Relaxed surfaces of AlRu2O6 (P321)

Miller indices refer to the conventional cell with roughly a = 8.5 Å, c = 4.3 Å. A slab's termination, or an adsorbate's site, needn't be the most stable one. Unless it was free, the lattice is the bulk crystal's, which may come from another functional.

A (10-10) slab with CH3 added as an adsorbate (12 Al, 1 C, 3 H, 72 O and 24 Ru atoms, net moment 0.7 μB), relaxed in RPBE with the first 54 atoms held:
112
Lattice="-8.7536 0 0 -4.3768 -8.5508 0 0 0 28.4543" pbc="T T F"
O -11.393 -5.81 5.857
O -7.016 -5.81 5.857
O -7.701 -3.026 5.943
O -3.324 -3.026 5.943
O -7.565 -0.128 6.111
O -3.188 -0.128 6.111
Ru -8.519 -1.57 6.752
Ru -4.142 -1.57 6.752
Al -6.632 -4.264 6.882
Al -2.255 -4.264 6.882
Ru -11.008 -7.227 6.96
Ru -6.632 -7.227 6.96
O -9.942 -2.828 7.493
O -5.565 -2.828 7.493
O -9.741 -8.535 7.604
O -5.364 -8.535 7.604
O -9.869 -5.599 7.685
O -5.493 -5.599 7.685
O -7.626 -4.182 8.44
O -3.249 -4.182 8.44
O -12.117 -7.111 8.502
O -7.74 -7.111 8.502
O -7.759 -1.378 8.518
O -3.382 -1.378 8.518
Al -8.808 -8.517 9.271
Al -4.431 -8.517 9.271
Ru -8.761 -5.568 9.299
Ru -4.384 -5.568 9.299
Ru -6.549 -2.729 9.285
Ru -2.172 -2.729 9.285
O -9.77 -7.116 10.057
O -5.393 -7.116 10.057
O -9.888 -4.186 10.145
O -5.511 -4.186 10.145
O -5.382 -1.369 10.086
O -1.005 -1.369 10.086
O -12.138 -8.548 10.874
O -7.761 -8.548 10.874
O -7.564 -5.625 10.895
O -3.187 -5.625 10.895
O -7.549 -2.825 11.011
O -3.172 -2.825 11.011
Ru -10.952 -7.162 11.656
Ru -6.576 -7.162 11.656
Al -10.913 -4.265 11.762
Al -6.536 -4.265 11.762
Ru -8.746 -1.457 11.814
Ru -4.37 -1.457 11.814
O -9.887 -5.7 12.484
O -5.51 -5.7 12.484
O -9.877 -2.913 12.618
O -5.501 -2.913 12.618
O -5.567 -0.062 12.571
O -1.19 -0.062 12.571
O -11.996 -7.188 13.34
O -7.625 -7.191 13.335
O -7.558 -4.339 13.381
O -3.187 -4.336 13.379
O -7.612 -1.423 13.469
O -3.242 -1.422 13.471
Ru -8.755 -5.738 14.133
Ru -4.377 -5.734 14.143
Al -10.961 -8.542 14.198
Al -6.592 -8.539 14.195
Ru -6.547 -2.886 14.297
Ru -2.182 -2.883 14.293
O -5.575 -7.101 14.939
O -9.946 -7.101 14.951
O -9.751 -4.276 15.066
O -5.365 -4.274 15.08
O -5.558 -1.35 15.069
O -1.187 -1.347 15.057
O -11.983 -8.46 15.815
O -7.615 -8.463 15.818
O -7.745 -5.656 15.861
O -3.365 -5.643 15.868
O -7.735 -2.838 15.884
O -3.356 -2.843 15.902
Al -8.711 -4.24 16.64
Ru -8.744 -1.297 16.645
Ru -10.945 -7 16.677
Ru -6.572 -7.007 16.669
Al -4.324 -4.242 16.685
Ru -4.363 -1.299 16.675
O -5.363 -5.654 17.437
O -9.742 -5.647 17.436
O -9.761 -2.835 17.445
O -5.492 -8.456 17.51
O -5.386 -2.84 17.46
O -9.87 -8.449 17.551
O -7.757 -4.269 18.272
O -7.645 -1.335 18.279
O -3.246 -1.327 18.276
O -3.379 -4.265 18.357
O -11.935 -7.096 18.466
O -7.537 -7.107 18.509
Ru -2.106 -2.97 18.993
Ru -6.506 -2.941 19.021
Ru -8.839 -5.724 19.138
Al -6.528 -0.004 19.065
Al -2.08 -0.003 19.074
Ru -4.603 -5.849 19.206
O -5.585 -4.414 19.834
O -9.903 -4.392 19.892
O -5.401 -7.318 20.034
O -9.871 -7.335 20.098
O -6.121 -1.509 20.122
O -1.697 -1.544 20.093
C -9.609 -7.393 21.513
H -8.531 -7.261 21.715
H -9.907 -8.374 21.908
H -10.165 -6.599 22.037

A (10-10) slab with CH3 added as an adsorbate (12 Al, 1 C, 3 H, 72 O and 24 Ru atoms, net moment 1.2 μB), relaxed in RPBE with the first 54 atoms held:
112
Lattice="-8.7536 0 0 -4.3768 -8.5508 0 0 0 28.4543" pbc="T T F"
O -11.393 -5.81 5.857
O -7.016 -5.81 5.857
O -7.701 -3.026 5.943
O -3.324 -3.026 5.943
O -7.565 -0.128 6.111
O -3.188 -0.128 6.111
Ru -8.519 -1.57 6.752
Ru -4.142 -1.57 6.752
Al -6.632 -4.264 6.882
Al -2.255 -4.264 6.882
Ru -11.008 -7.227 6.96
Ru -6.632 -7.227 6.96
O -9.942 -2.828 7.493
O -5.565 -2.828 7.493
O -9.741 -8.535 7.604
O -5.364 -8.535 7.604
O -9.869 -5.599 7.685
O -5.493 -5.599 7.685
O -7.626 -4.182 8.44
O -3.249 -4.182 8.44
O -12.117 -7.111 8.502
O -7.74 -7.111 8.502
O -7.759 -1.378 8.518
O -3.382 -1.378 8.518
Al -8.808 -8.517 9.271
Al -4.431 -8.517 9.271
Ru -8.761 -5.568 9.299
Ru -4.384 -5.568 9.299
Ru -6.549 -2.729 9.285
Ru -2.172 -2.729 9.285
O -9.77 -7.116 10.057
O -5.393 -7.116 10.057
O -9.888 -4.186 10.145
O -5.511 -4.186 10.145
O -5.382 -1.369 10.086
O -1.005 -1.369 10.086
O -12.138 -8.548 10.874
O -7.761 -8.548 10.874
O -7.564 -5.625 10.895
O -3.187 -5.625 10.895
O -7.549 -2.825 11.011
O -3.172 -2.825 11.011
Ru -10.952 -7.162 11.656
Ru -6.576 -7.162 11.656
Al -10.913 -4.265 11.762
Al -6.536 -4.265 11.762
Ru -8.746 -1.457 11.814
Ru -4.37 -1.457 11.814
O -9.887 -5.7 12.484
O -5.51 -5.7 12.484
O -9.877 -2.913 12.618
O -5.501 -2.913 12.618
O -5.567 -0.062 12.571
O -1.19 -0.062 12.571
O -12 -7.193 13.334
O -7.623 -7.187 13.337
O -7.56 -4.334 13.384
O -3.182 -4.338 13.379
O -7.614 -1.424 13.474
O -3.237 -1.422 13.47
Ru -8.756 -5.732 14.141
Ru -4.378 -5.742 14.129
Al -10.96 -8.545 14.196
Al -6.587 -8.542 14.196
Ru -6.551 -2.886 14.302
Ru -2.173 -2.886 14.297
O -9.946 -7.104 14.942
O -5.58 -7.099 14.941
O -9.743 -4.272 15.082
O -5.365 -4.278 15.071
O -5.548 -1.351 15.062
O -1.184 -1.352 15.068
O -11.987 -8.468 15.809
O -7.608 -8.46 15.817
O -3.363 -5.661 15.84
O -7.753 -5.637 15.876
O -7.731 -2.843 15.912
O -3.347 -2.838 15.895
Al -4.313 -4.256 16.642
Ru -10.95 -7.013 16.665
Ru -6.583 -6.993 16.669
Al -8.711 -4.231 16.685
Ru -8.748 -1.296 16.675
Ru -4.351 -1.296 16.666
O -9.754 -5.649 17.439
O -5.369 -5.644 17.423
O -9.859 -8.459 17.516
O -5.497 -8.441 17.522
O -9.766 -2.822 17.48
O -5.358 -2.835 17.463
O -3.36 -4.323 18.258
O -7.626 -1.317 18.281
O -3.224 -1.338 18.34
O -11.931 -7.116 18.446
O -7.785 -4.247 18.379
O -7.562 -7.093 18.462
Ru -2.197 -2.978 18.985
Ru -6.485 -2.938 18.983
Al -10.841 -8.529 19.071
Al -6.471 -8.47 19.074
Ru -8.995 -5.793 19.199
Ru -4.565 -5.811 19.175
O -5.514 -4.368 19.841
O -9.999 -4.38 19.919
O -9.811 -7.267 20.007
O -5.418 -7.236 20.015
O -6.078 -1.517 20.098
O -1.653 -1.363 20.19
H -8.586 -1.457 21.233
C -0.913 -1.429 21.426
H -1.207 -2.335 21.974
H -1.15 -0.542 22.027

A (10-10) slab with CO added as an adsorbate (12 Al, 1 C, 73 O and 24 Ru atoms, net moment 1.3 μB), relaxed in RPBE with the first 54 atoms held:
110
Lattice="-8.7536 0 0 -4.3768 -8.5508 0 0 0 28.4543" pbc="T T F"
O -11.393 -5.81 5.857
O -7.016 -5.81 5.857
O -7.701 -3.026 5.943
O -3.324 -3.026 5.943
O -7.565 -0.128 6.111
O -3.188 -0.128 6.111
Ru -8.519 -1.57 6.752
Ru -4.142 -1.57 6.752
Al -6.632 -4.264 6.882
Al -2.255 -4.264 6.882
Ru -11.008 -7.227 6.96
Ru -6.632 -7.227 6.96
O -9.942 -2.828 7.493
O -5.565 -2.828 7.493
O -9.741 -8.535 7.604
O -5.364 -8.535 7.604
O -9.869 -5.599 7.685
O -5.493 -5.599 7.685
O -7.626 -4.182 8.44
O -3.249 -4.182 8.44
O -12.117 -7.111 8.502
O -7.74 -7.111 8.502
O -7.759 -1.378 8.518
O -3.382 -1.378 8.518
Al -8.808 -8.517 9.271
Al -4.431 -8.517 9.271
Ru -8.761 -5.568 9.299
Ru -4.384 -5.568 9.299
Ru -6.549 -2.729 9.285
Ru -2.172 -2.729 9.285
O -9.77 -7.116 10.057
O -5.393 -7.116 10.057
O -9.888 -4.186 10.145
O -5.511 -4.186 10.145
O -5.382 -1.369 10.086
O -1.005 -1.369 10.086
O -12.138 -8.548 10.874
O -7.761 -8.548 10.874
O -7.564 -5.625 10.895
O -3.187 -5.625 10.895
O -7.549 -2.825 11.011
O -3.172 -2.825 11.011
Ru -10.952 -7.162 11.656
Ru -6.576 -7.162 11.656
Al -10.913 -4.265 11.762
Al -6.536 -4.265 11.762
Ru -8.746 -1.457 11.814
Ru -4.37 -1.457 11.814
O -9.887 -5.7 12.484
O -5.51 -5.7 12.484
O -9.877 -2.913 12.618
O -5.501 -2.913 12.618
O -5.567 -0.062 12.571
O -1.19 -0.062 12.571
O -12.001 -7.191 13.335
O -7.624 -7.186 13.337
O -7.56 -4.337 13.381
O -3.183 -4.336 13.378
O -7.616 -1.427 13.471
O -3.237 -1.423 13.469
Ru -8.755 -5.728 14.141
Ru -4.379 -5.733 14.136
Al -10.967 -8.541 14.197
Al -6.587 -8.539 14.192
Ru -6.557 -2.89 14.303
Ru -2.171 -2.887 14.295
O -5.577 -7.096 14.944
O -9.947 -7.104 14.952
O -9.744 -4.274 15.073
O -5.365 -4.274 15.075
O -5.564 -1.355 15.06
O -1.181 -1.35 15.054
O -11.988 -8.466 15.81
O -7.614 -8.457 15.807
O -7.747 -5.644 15.869
O -3.356 -5.646 15.853
O -7.747 -2.863 15.905
O -3.354 -2.837 15.888
Ru -10.931 -6.988 16.679
Ru -6.582 -7.001 16.666
Al -8.736 -4.28 16.717
Al -4.31 -4.244 16.668
Ru -8.737 -1.302 16.651
Ru -4.36 -1.289 16.653
O -5.368 -5.643 17.429
O -9.773 -2.84 17.442
O -5.381 -2.833 17.44
O -9.878 -8.463 17.507
O -5.488 -8.458 17.501
O -9.765 -5.658 17.469
O -3.365 -4.247 18.318
O -7.63 -1.323 18.267
O -3.252 -1.314 18.257
O -11.948 -7.096 18.415
O -7.761 -4.251 18.387
O -7.542 -7.11 18.456
Ru -2.111 -2.956 19.01
Ru -6.475 -2.941 18.987
Al -10.872 -8.53 19.069
Al -6.476 -8.531 19.058
Ru -4.585 -5.839 19.186
Ru -8.866 -5.809 19.37
O -5.521 -4.388 19.825
O -9.951 -4.328 19.892
O -9.884 -7.31 20.002
O -5.386 -7.304 19.997
O -6.112 -1.531 20.096
O -1.741 -1.52 20.088
C -8.009 -5.786 21.063
O -7.567 -5.77 22.127

A (10-10) slab with CO added as an adsorbate (12 Al, 1 C, 73 O and 24 Ru atoms, net moment 0.9 μB), relaxed in RPBE with the first 54 atoms held:
110
Lattice="-8.7536 0 0 -4.3768 -8.5508 0 0 0 28.4543" pbc="T T F"
O -11.393 -5.81 5.857
O -7.016 -5.81 5.857
O -7.701 -3.026 5.943
O -3.324 -3.026 5.943
O -7.565 -0.128 6.111
O -3.188 -0.128 6.111
Ru -8.519 -1.57 6.752
Ru -4.142 -1.57 6.752
Al -6.632 -4.264 6.882
Al -2.255 -4.264 6.882
Ru -11.008 -7.227 6.96
Ru -6.632 -7.227 6.96
O -9.942 -2.828 7.493
O -5.565 -2.828 7.493
O -9.741 -8.535 7.604
O -5.364 -8.535 7.604
O -9.869 -5.599 7.685
O -5.493 -5.599 7.685
O -7.626 -4.182 8.44
O -3.249 -4.182 8.44
O -12.117 -7.111 8.502
O -7.74 -7.111 8.502
O -7.759 -1.378 8.518
O -3.382 -1.378 8.518
Al -8.808 -8.517 9.271
Al -4.431 -8.517 9.271
Ru -8.761 -5.568 9.299
Ru -4.384 -5.568 9.299
Ru -6.549 -2.729 9.285
Ru -2.172 -2.729 9.285
O -9.77 -7.116 10.057
O -5.393 -7.116 10.057
O -9.888 -4.186 10.145
O -5.511 -4.186 10.145
O -5.382 -1.369 10.086
O -1.005 -1.369 10.086
O -12.138 -8.548 10.874
O -7.761 -8.548 10.874
O -7.564 -5.625 10.895
O -3.187 -5.625 10.895
O -7.549 -2.825 11.011
O -3.172 -2.825 11.011
Ru -10.952 -7.162 11.656
Ru -6.576 -7.162 11.656
Al -10.913 -4.265 11.762
Al -6.536 -4.265 11.762
Ru -8.746 -1.457 11.814
Ru -4.37 -1.457 11.814
O -9.887 -5.7 12.484
O -5.51 -5.7 12.484
O -9.877 -2.913 12.618
O -5.501 -2.913 12.618
O -5.567 -0.062 12.571
O -1.19 -0.062 12.571
O -11.998 -7.196 13.333
O -7.617 -7.186 13.342
O -7.566 -4.332 13.379
O -3.18 -4.335 13.374
O -7.617 -1.423 13.475
O -3.235 -1.418 13.472
Ru -8.756 -5.736 14.14
Ru -4.369 -5.744 14.12
Al -10.964 -8.542 14.198
Al -6.588 -8.544 14.208
Ru -6.56 -2.886 14.299
Ru -2.171 -2.88 14.296
O -9.934 -7.115 14.946
O -5.566 -7.099 14.942
O -9.751 -4.279 15.074
O -5.364 -4.28 15.051
O -5.557 -1.348 15.066
O -1.181 -1.348 15.08
O -11.99 -8.474 15.816
O -7.617 -8.443 15.833
O -3.341 -5.67 15.827
O -7.75 -5.629 15.869
O -7.736 -2.858 15.913
O -3.349 -2.81 15.891
Al -4.302 -4.249 16.588
Ru -10.937 -7.045 16.68
Ru -6.56 -6.969 16.656
Al -8.733 -4.241 16.681
Ru -8.743 -1.316 16.699
Ru -4.394 -1.284 16.674
O -5.327 -5.628 17.414
O -5.353 -2.857 17.438
O -5.519 -8.441 17.541
O -9.763 -5.656 17.451
O -9.778 -2.836 17.462
O -9.912 -8.49 17.571
O -3.328 -4.294 18.211
O -7.601 -1.355 18.264
O -7.581 -7.049 18.444
O -7.796 -4.264 18.39
O -3.274 -1.393 18.433
O -11.895 -7.099 18.452
Al -6.675 -8.503 18.952
Ru -6.459 -2.996 18.965
Ru -2.163 -2.988 19.028
Ru -4.374 -5.682 19.107
Ru -9.004 -5.792 19.215
Al -6.577 -0.004 19.263
O -9.993 -4.37 19.934
O -5.488 -4.406 19.879
O -9.776 -7.268 20.028
O -5.894 -1.619 20.013
O -5.429 -7.371 20.067
O -1.315 -0.971 20.234
C -4.823 -8.517 20.387
O -7.999 -0.071 20.712

A (10-10) slab (6 Al, 36 O and 12 Ru atoms), relaxed in r2SCAN:
54
Lattice="4.3158 0 0 0 8.4725 0 0 0 28.2501" pbc="T T F"
O 1.032 1.327 7.238
O 1.486 7.031 7.209
O 1.158 4.188 7.331
Ru 0.173 2.741 8.015
Al 2.02 0.029 8.13
Ru 2.071 5.58 8.204
O 3.119 1.402 8.768
O 3.334 4.177 8.884
O 3.179 7.147 8.915
O 1.07 0.12 9.672
O 1.001 2.902 9.733
O 0.985 5.652 9.734
Ru 2.16 1.525 10.504
Al 4.252 4.235 10.498
Ru 4.289 7.178 10.499
O 3.305 2.872 11.335
O 3.296 5.633 11.25
O 3.194 0.091 11.362
O 0.974 4.185 12.063
O 1.161 7.118 12.07
O 1.172 1.4 12.177
Ru 2.134 5.594 12.81
Al 2.171 8.465 12.921
Ru 4.3 2.766 13.019
O 3.189 7.052 13.633
O 3.201 1.324 13.793
O 3.131 4.179 13.754
O 1.083 5.56 14.457
O 1.153 8.415 14.496
O 1.095 2.816 14.617
Ru 4.3 7.002 15.231
Al 2.113 4.229 15.329
Ru 2.149 1.358 15.44
O 3.111 5.636 16.073
O 3.123 2.882 16.18
O 3.31 8.422 16.187
O 1.09 4.327 16.888
O 0.979 7.108 16.915
O 0.987 1.397 17
Ru 2.124 5.762 17.746
Ru 4.311 2.942 17.751
Al 0.032 8.471 17.751
O 3.298 1.416 18.516
O 3.283 7.139 18.517
O 3.214 4.356 18.578
O 1.105 2.911 19.335
O 0.949 8.413 19.366
O 1.164 5.639 19.482
Ru 2.213 1.344 20.046
Al 2.264 4.265 20.12
Ru 4.11 6.978 20.235
O 3.126 8.424 20.919
O 2.798 2.795 21.041
O 3.252 5.564 21.012

A (10-10) slab with H added as an adsorbate (12 Al, 1 H, 72 O and 24 Ru atoms, net moment 2.2 μB), relaxed in r2SCAN with the first 54 atoms held:
109
Lattice="-8.6316 0 0 -4.3158 -8.4725 0 0 0 28.2501" pbc="T T F"
O -11.915 -7.145 5.988
O -7.599 -7.145 5.988
O -7.146 -1.442 5.959
O -2.83 -1.442 5.959
O -7.474 -4.285 6.081
O -3.158 -4.285 6.081
Ru -8.458 -5.731 6.765
Ru -4.142 -5.731 6.765
Al -10.928 -8.444 6.88
Al -6.612 -8.444 6.88
Ru -6.561 -2.892 6.954
Ru -2.245 -2.892 6.954
O -9.828 -7.07 7.518
O -5.512 -7.07 7.518
O -9.613 -4.295 7.634
O -5.297 -4.295 7.634
O -5.453 -1.325 7.665
O -1.137 -1.325 7.665
O -11.878 -8.353 8.422
O -7.562 -8.353 8.422
O -7.631 -5.57 8.483
O -3.315 -5.57 8.483
O -7.646 -2.821 8.484
O -3.331 -2.821 8.484
Al -8.695 -4.238 9.248
Al -4.38 -4.238 9.248
Ru -8.658 -1.295 9.249
Ru -4.343 -1.295 9.249
Ru -10.787 -6.947 9.254
Ru -6.472 -6.947 9.254
O -9.651 -2.84 10
O -5.335 -2.84 10
O -9.754 -8.381 10.112
O -5.438 -8.381 10.112
O -9.642 -5.601 10.085
O -5.327 -5.601 10.085
O -7.658 -4.287 10.813
O -3.342 -4.287 10.813
O -7.471 -1.355 10.82
O -3.155 -1.355 10.82
O -11.775 -7.073 10.927
O -7.459 -7.073 10.927
Ru -6.497 -2.879 11.56
Ru -2.181 -2.879 11.56
Al -6.461 -0.008 11.671
Al -2.145 -0.008 11.671
Ru -8.648 -5.706 11.769
Ru -4.332 -5.706 11.769
O -5.442 -1.421 12.383
O -1.127 -1.421 12.383
O -9.747 -7.148 12.543
O -5.431 -7.148 12.543
O -9.816 -4.294 12.504
O -5.5 -4.294 12.504
O -7.548 -2.914 13.208
O -3.231 -2.912 13.208
O -7.476 -0.059 13.249
O -3.167 -0.054 13.244
O -7.537 -5.655 13.369
O -3.22 -5.658 13.367
Ru -8.646 -1.473 13.976
Ru -4.329 -1.468 13.979
Al -6.519 -4.244 14.08
Al -2.203 -4.249 14.074
Ru -10.795 -7.117 14.19
Ru -6.486 -7.113 14.19
O -9.829 -2.843 14.817
O -5.522 -2.835 14.823
O -9.823 -5.592 14.937
O -5.503 -5.588 14.933
O -1.011 -0.054 14.932
O -5.317 -0.049 14.941
O -7.538 -4.154 15.649
O -3.223 -4.146 15.634
O -11.955 -7.072 15.748
O -7.662 -1.368 15.672
O -3.329 -1.359 15.656
O -7.643 -7.074 15.757
Al -12.93 -8.461 16.474
Ru -8.648 -5.534 16.509
Ru -4.325 -5.528 16.5
Ru -6.505 -2.71 16.494
Ru -2.188 -2.71 16.473
Al -4.275 -0.004 16.504
O -9.641 -7.065 17.294
O -5.332 -7.05 17.258
O -9.738 -4.11 17.333
O -5.417 -4.126 17.327
O -5.328 -1.346 17.257
O -1.041 -1.326 17.286
O -7.543 -5.573 18.126
O -3.19 -5.566 18.121
O -7.667 -0.054 18.073
O -3.368 -0.055 18.125
O -7.457 -2.853 18.242
O -3.166 -2.812 18.227
Ru -10.803 -7.182 18.759
Ru -6.418 -7.151 18.799
Al -10.721 -4.156 18.842
Al -6.35 -4.23 18.869
Ru -8.807 -1.521 18.964
Ru -4.55 -1.512 18.996
O -5.56 -0.122 19.656
O -1.157 -0.043 19.669
O -5.835 -5.703 19.81
O -5.347 -2.968 19.782
O -9.686 -2.907 19.764
O -10.197 -5.567 19.884
H -9.396 -5.557 20.414

A (10-10) slab with CH3 added as an adsorbate (12 Al, 1 C, 3 H, 72 O and 24 Ru atoms, net moment 2.3 μB), relaxed in r2SCAN with the first 54 atoms held:
112
Lattice="-8.6316 0 0 -4.3158 -8.4725 0 0 0 28.2501" pbc="T T F"
O -11.915 -7.145 5.988
O -7.599 -7.145 5.988
O -7.146 -1.442 5.959
O -2.83 -1.442 5.959
O -7.474 -4.285 6.081
O -3.158 -4.285 6.081
Ru -8.458 -5.731 6.765
Ru -4.142 -5.731 6.765
Al -10.928 -8.444 6.88
Al -6.612 -8.444 6.88
Ru -6.561 -2.892 6.954
Ru -2.245 -2.892 6.954
O -9.828 -7.07 7.518
O -5.512 -7.07 7.518
O -9.613 -4.295 7.634
O -5.297 -4.295 7.634
O -5.453 -1.325 7.665
O -1.137 -1.325 7.665
O -11.878 -8.353 8.422
O -7.562 -8.353 8.422
O -7.631 -5.57 8.483
O -3.315 -5.57 8.483
O -7.646 -2.821 8.484
O -3.331 -2.821 8.484
Al -8.695 -4.238 9.248
Al -4.38 -4.238 9.248
Ru -8.658 -1.295 9.249
Ru -4.343 -1.295 9.249
Ru -10.787 -6.947 9.254
Ru -6.472 -6.947 9.254
O -9.651 -2.84 10
O -5.335 -2.84 10
O -9.754 -8.381 10.112
O -5.438 -8.381 10.112
O -9.642 -5.601 10.085
O -5.327 -5.601 10.085
O -7.658 -4.287 10.813
O -3.342 -4.287 10.813
O -7.471 -1.355 10.82
O -3.155 -1.355 10.82
O -11.775 -7.073 10.927
O -7.459 -7.073 10.927
Ru -6.497 -2.879 11.56
Ru -2.181 -2.879 11.56
Al -6.461 -0.008 11.671
Al -2.145 -0.008 11.671
Ru -8.648 -5.706 11.769
Ru -4.332 -5.706 11.769
O -5.442 -1.421 12.383
O -1.127 -1.421 12.383
O -9.747 -7.148 12.543
O -5.431 -7.148 12.543
O -9.816 -4.294 12.504
O -5.5 -4.294 12.504
O -7.548 -2.914 13.208
O -3.231 -2.912 13.208
O -7.476 -0.059 13.249
O -3.167 -0.055 13.244
O -7.537 -5.655 13.369
O -3.219 -5.658 13.367
Ru -8.646 -1.473 13.976
Ru -4.329 -1.468 13.979
Al -6.52 -4.244 14.08
Al -2.202 -4.249 14.073
Ru -10.794 -7.117 14.19
Ru -6.487 -7.113 14.19
O -9.829 -2.843 14.818
O -5.523 -2.835 14.823
O -9.822 -5.592 14.938
O -5.505 -5.588 14.932
O -1.011 -0.055 14.932
O -5.317 -0.049 14.941
O -7.539 -4.154 15.649
O -3.223 -4.147 15.633
O -11.955 -7.073 15.748
O -7.664 -1.368 15.672
O -3.33 -1.36 15.657
O -7.643 -7.076 15.758
Al -12.93 -8.462 16.474
Ru -8.646 -5.535 16.511
Ru -4.325 -5.528 16.496
Ru -6.506 -2.71 16.493
Ru -2.19 -2.712 16.474
Al -4.276 -0.004 16.504
O -9.638 -7.063 17.299
O -5.331 -7.05 17.255
O -9.738 -4.113 17.337
O -5.415 -4.123 17.325
O -5.33 -1.344 17.257
O -1.044 -1.326 17.286
O -7.535 -5.572 18.121
O -3.187 -5.565 18.114
O -7.671 -0.057 18.073
O -3.372 -0.055 18.127
O -7.46 -2.855 18.243
O -3.169 -2.813 18.227
Ru -10.807 -7.175 18.761
Ru -6.415 -7.152 18.797
Al -10.722 -4.159 18.844
Al -6.347 -4.23 18.866
Ru -8.809 -1.523 18.962
Ru -4.55 -1.509 18.996
O -5.569 -0.125 19.661
O -1.161 -0.046 19.67
O -5.816 -5.703 19.799
O -5.349 -2.966 19.783
O -9.696 -2.908 19.767
O -10.221 -5.581 19.901
H -8.298 -5.664 20.679
C -9.336 -5.65 21.016
H -9.543 -6.559 21.58
H -9.497 -4.777 21.645

A (10-10) slab with CO added as an adsorbate (12 Al, 1 C, 73 O and 24 Ru atoms, net moment 2 μB), relaxed in r2SCAN with the first 54 atoms held:
110
Lattice="-8.6316 0 0 -4.3158 -8.4725 0 0 0 28.2501" pbc="T T F"
O -11.915 -7.145 5.988
O -7.599 -7.145 5.988
O -7.146 -1.442 5.959
O -2.83 -1.442 5.959
O -7.474 -4.285 6.081
O -3.158 -4.285 6.081
Ru -8.458 -5.731 6.765
Ru -4.142 -5.731 6.765
Al -10.928 -8.444 6.88
Al -6.612 -8.444 6.88
Ru -6.561 -2.892 6.954
Ru -2.245 -2.892 6.954
O -9.828 -7.07 7.518
O -5.512 -7.07 7.518
O -9.613 -4.295 7.634
O -5.297 -4.295 7.634
O -5.453 -1.325 7.665
O -1.137 -1.325 7.665
O -11.878 -8.353 8.422
O -7.562 -8.353 8.422
O -7.631 -5.57 8.483
O -3.315 -5.57 8.483
O -7.646 -2.821 8.484
O -3.331 -2.821 8.484
Al -8.695 -4.238 9.248
Al -4.38 -4.238 9.248
Ru -8.658 -1.295 9.249
Ru -4.343 -1.295 9.249
Ru -10.787 -6.947 9.254
Ru -6.472 -6.947 9.254
O -9.651 -2.84 10
O -5.335 -2.84 10
O -9.754 -8.381 10.112
O -5.438 -8.381 10.112
O -9.642 -5.601 10.085
O -5.327 -5.601 10.085
O -7.658 -4.287 10.813
O -3.342 -4.287 10.813
O -7.471 -1.355 10.82
O -3.155 -1.355 10.82
O -11.775 -7.073 10.927
O -7.459 -7.073 10.927
Ru -6.497 -2.879 11.56
Ru -2.181 -2.879 11.56
Al -6.461 -0.008 11.671
Al -2.145 -0.008 11.671
Ru -8.648 -5.706 11.769
Ru -4.332 -5.706 11.769
O -5.442 -1.421 12.383
O -1.127 -1.421 12.383
O -9.747 -7.148 12.543
O -5.431 -7.148 12.543
O -9.816 -4.294 12.504
O -5.5 -4.294 12.504
O -7.546 -2.911 13.205
O -3.233 -2.913 13.207
O -7.479 -0.058 13.244
O -3.163 -0.058 13.247
O -7.537 -5.659 13.366
O -3.222 -5.659 13.368
Ru -8.644 -1.466 13.981
Ru -4.333 -1.47 13.98
Al -6.518 -4.247 14.073
Al -2.207 -4.245 14.082
Ru -10.805 -7.118 14.195
Ru -6.48 -7.118 14.189
O -9.836 -2.832 14.822
O -5.521 -2.836 14.82
O -9.828 -5.594 14.929
O -5.505 -5.592 14.925
O -5.325 -0.053 14.941
O -1.005 -0.049 14.932
O -7.542 -4.145 15.627
O -3.221 -4.141 15.64
O -7.641 -7.075 15.745
O -7.655 -1.367 15.665
O -3.342 -1.362 15.67
O -11.968 -7.095 15.755
Al -8.602 -8.461 16.499
Ru -8.638 -5.531 16.499
Ru -4.315 -5.538 16.492
Ru -6.513 -2.723 16.484
Ru -2.17 -2.688 16.495
Al -8.63 -0.03 16.528
O -9.653 -7.053 17.252
O -5.331 -7.058 17.262
O -9.734 -4.115 17.321
O -5.409 -4.118 17.315
O -1.039 -1.353 17.283
O -5.37 -1.323 17.288
O -7.521 -5.559 18.077
O -3.209 -5.569 18.084
O -7.675 -0.06 18.142
O -3.354 -0.052 18.107
O -7.453 -2.853 18.238
O -3.161 -2.844 18.205
Ru -10.723 -7.125 18.803
Ru -6.415 -7.135 18.794
Al -10.697 -4.213 18.85
Al -6.348 -4.216 18.86
Ru -4.49 -1.5 18.956
Ru -8.723 -1.496 19.103
O -5.526 -8.465 19.702
O -5.361 -2.897 19.743
O -5.487 -0.023 19.672
O -10.127 -5.671 19.776
O -5.808 -5.677 19.775
O -9.794 -2.889 19.751
C -7.826 -1.437 20.78
O -7.381 -1.385 21.823
